Relaxed structures: P6/mmm TiB2(0001) on R-3m Y2C(0001)

4 cells of TiB2(0001) on 3 of Y2C(0001), with [2-1-10] along [10-10]; the film is strained by +3.3% and +3.3% in the plane and −0.4% along its normal. The learned potential PET-MAD placed the film on the substrate, for up to three pairs of terminations. DFT then relaxed up to 6 Å on each side of the interface, with the rest of the substrate held and the rest of the film rigid, and the same atoms of each slab alone.

The interface (32 B, 6 C, 16 Ti and 12 Y atoms), relaxed in r2SCAN+rVV10:
66
Lattice="0 6.253 0 -5.4153 -3.1265 0 0 0 35.84" pbc="T T F"
Y -5.398 -1.03 6.77
Y -1.788 -1.03 6.77
Y -3.593 2.097 6.77
C -3.596 -2.07 8.064
C -5.401 1.056 8.064
C -1.791 1.056 8.064
Y -5.396 -3.114 9.448
Y -3.59 0.013 9.448
Y -1.785 3.139 9.448
Y -5.404 1.037 12.919
Y -1.791 1.042 12.89
Y -3.596 4.167 12.89
C -3.605 0.003 14.181
C -5.401 3.113 14.179
C -1.783 3.129 14.183
Y -5.4 -1.144 15.615
Y -1.871 -0.996 15.607
Y -3.526 2.124 15.6
B -3.568 -2.035 17.843
B -1.764 1.093 17.843
B -4.455 -0.46 17.957
B -0.847 -0.461 17.959
B -3.567 1.077 17.975
B -4.484 2.667 17.97
B -0.876 2.666 17.967
B -1.763 4.204 17.975
Ti -5.374 -2.027 19.485
Ti -2.66 -0.474 19.486
Ti -5.373 1.093 19.487
Ti -2.671 2.653 19.488
B -3.569 -2.035 21.07
B -4.469 -0.47 21.077
B -0.861 -0.47 21.078
B -3.568 1.091 21.078
B -1.762 1.094 21.07
B -4.471 2.659 21.079
B -0.863 2.655 21.078
B -1.764 4.219 21.079
Ti -5.374 -2.034 22.657
Ti -2.666 -0.47 22.657
Ti -5.374 1.093 22.657
Ti -2.666 2.656 22.657
B -3.569 -2.034 24.26
B -4.471 -0.47 24.26
B -0.861 -0.47 24.26
B -3.569 1.093 24.26
B -1.764 1.093 24.26
B -4.471 2.656 24.26
B -0.861 2.656 24.26
B -1.764 4.219 24.26
Ti -5.375 -2.034 25.841
Ti -2.667 -0.471 25.841
Ti -5.375 1.092 25.841
Ti -2.667 2.656 25.841
B -3.571 -2.035 27.464
B -4.474 -0.471 27.464
B -0.864 -0.472 27.464
B -3.571 1.091 27.464
B -1.766 1.092 27.464
B -4.474 2.655 27.464
B -0.864 2.655 27.464
B -1.766 4.219 27.464
Ti -5.377 -2.035 28.983
Ti -2.669 -0.472 28.983
Ti -5.377 1.091 28.983
Ti -2.669 2.655 28.983

The strained slab of P6/mmm TiB2(0001) alone (32 B and 16 Ti atoms), relaxed in r2SCAN+rVV10:
48
Lattice="0 6.253 0 -5.4153 -3.1265 0 0 0 24" pbc="T T F"
B -3.57 -2.035 6.473
B -4.477 -0.479 6.473
B -0.863 -0.472 6.473
B -3.57 1.091 6.473
B -1.769 1.084 6.473
B -4.477 2.647 6.473
B -0.863 2.655 6.473
B -1.769 4.211 6.473
Ti -5.378 -2.039 7.935
Ti -2.67 -0.475 7.935
Ti -5.378 1.088 7.935
Ti -2.67 2.651 7.935
B -3.572 -2.039 9.571
B -4.475 -0.475 9.571
B -0.865 -0.475 9.571
B -3.572 1.088 9.571
B -1.767 1.088 9.571
B -4.475 2.651 9.571
B -0.865 2.651 9.571
B -1.767 4.214 9.571
Ti -5.377 -2.038 11.16
Ti -2.67 -0.475 11.16
Ti -5.377 1.088 11.16
Ti -2.67 2.651 11.16
B -3.572 -2.038 12.763
B -4.475 -0.475 12.763
B -0.865 -0.475 12.763
B -3.572 1.088 12.763
B -1.767 1.088 12.763
B -4.475 2.651 12.763
B -0.865 2.651 12.763
B -1.767 4.215 12.763
Ti -5.378 -2.039 14.343
Ti -2.67 -0.476 14.343
Ti -5.378 1.088 14.343
Ti -2.67 2.651 14.343
B -3.575 -2.04 15.967
B -4.477 -0.476 15.966
B -0.867 -0.477 15.967
B -3.575 1.087 15.967
B -1.77 1.087 15.966
B -0.867 2.65 15.967
B -4.477 2.651 15.966
B -1.77 4.214 15.966
Ti -5.38 -2.04 17.486
Ti -2.673 -0.477 17.486
Ti -5.38 1.086 17.486
Ti -2.673 2.65 17.486

The interface (32 B, 6 C, 16 Ti and 12 Y atoms), relaxed in r2SCAN+rVV10:
66
Lattice="0 6.253 0 -5.4153 -3.1265 0 0 0 35.84" pbc="T T F"
Y -5.398 -1.03 6.553
Y -1.788 -1.03 6.553
Y -3.593 2.097 6.553
C -3.596 -2.07 7.847
C -5.401 1.056 7.847
C -1.791 1.056 7.847
Y -5.396 -3.114 9.232
Y -3.59 0.013 9.232
Y -1.785 3.139 9.232
Y -3.605 -2.075 12.633
Y -5.409 1.052 12.633
Y -1.798 1.051 12.633
C -3.604 0.01 13.931
C -1.799 3.136 13.931
C -5.41 -3.117 13.983
Y -5.407 -1.026 15.329
Y -1.804 -1.039 15.328
Y -3.594 2.088 15.328
Ti -5.404 -3.115 18.291
Ti -2.714 -1.562 18.323
Ti -5.404 0.032 18.323
Ti -2.673 1.561 18.323
B -4.501 -1.552 19.807
B -3.598 0.01 19.811
B -1.791 0.009 19.808
B -4.499 1.576 19.806
B -0.888 1.573 19.808
B -3.599 3.135 19.806
B -1.792 3.138 19.811
B -0.89 4.701 19.807
Ti -5.402 -3.116 21.416
Ti -2.696 -1.553 21.418
Ti -5.403 0.011 21.418
Ti -2.693 1.573 21.418
B -4.5 -1.553 22.998
B -3.597 0.01 22.998
B -1.792 0.01 22.998
B -4.5 1.573 22.998
B -0.889 1.573 22.998
B -3.597 3.137 22.998
B -1.792 3.137 22.998
B -0.889 4.7 22.998
Ti -5.402 -3.116 24.601
Ti -2.695 -1.553 24.601
Ti -5.402 0.01 24.601
Ti -2.695 1.573 24.601
B -4.5 -1.553 26.193
B -3.598 0.01 26.193
B -1.793 0.01 26.193
B -4.5 1.573 26.193
B -0.89 1.573 26.193
B -3.598 3.136 26.193
B -1.793 3.136 26.193
B -0.89 4.7 26.193
Ti -5.404 -3.118 27.816
Ti -2.696 -1.555 27.816
Ti -5.404 0.008 27.816
Ti -2.696 1.571 27.816
B -4.502 -1.556 29.247
B -3.6 0.01 29.246
B -1.794 0.007 29.247
B -4.502 1.571 29.247
B -0.892 1.573 29.246
B -3.6 3.137 29.246
B -1.794 3.134 29.247
B -0.892 4.7 29.246

The strained slab of P6/mmm TiB2(0001) alone (32 B and 16 Ti atoms), relaxed in r2SCAN+rVV10:
48
Lattice="0 6.253 0 -5.4153 -3.1265 0 0 0 24" pbc="T T F"
Ti -5.395 0.005 6.561
Ti -2.687 1.568 6.561
Ti -5.395 3.131 6.561
Ti -2.687 4.695 6.561
B -4.492 -1.558 8.049
B -3.59 0.005 8.049
B -1.785 0.005 8.049
B -4.492 1.568 8.049
B -0.882 1.568 8.049
B -3.59 3.131 8.049
B -1.785 3.131 8.049
B -0.882 4.695 8.049
Ti -5.395 0.005 9.652
Ti -2.687 1.568 9.652
Ti -5.395 3.132 9.652
Ti -2.687 4.695 9.652
B -4.492 -1.558 11.236
B -3.59 0.005 11.236
B -1.785 0.005 11.236
B -4.492 1.568 11.236
B -0.882 1.568 11.236
B -3.59 3.131 11.236
B -1.785 3.131 11.236
B -0.882 4.695 11.236
Ti -5.395 0.005 12.84
Ti -2.687 1.568 12.84
Ti -5.395 3.131 12.84
Ti -2.687 4.695 12.84
B -4.493 -1.559 14.431
B -3.59 0.005 14.431
B -1.785 0.004 14.431
B -4.493 1.568 14.431
B -0.883 1.568 14.431
B -3.59 3.131 14.431
B -1.785 3.131 14.431
B -0.883 4.694 14.431
Ti -5.396 0.003 16.054
Ti -2.689 1.566 16.054
Ti -5.396 3.129 16.054
Ti -2.689 4.693 16.054
B -4.495 -1.561 17.485
B -3.592 0.005 17.484
B -1.787 0.002 17.485
B -4.495 1.565 17.485
B -0.885 1.568 17.484
B -3.592 3.131 17.484
B -1.787 3.129 17.485
B -0.885 4.695 17.484
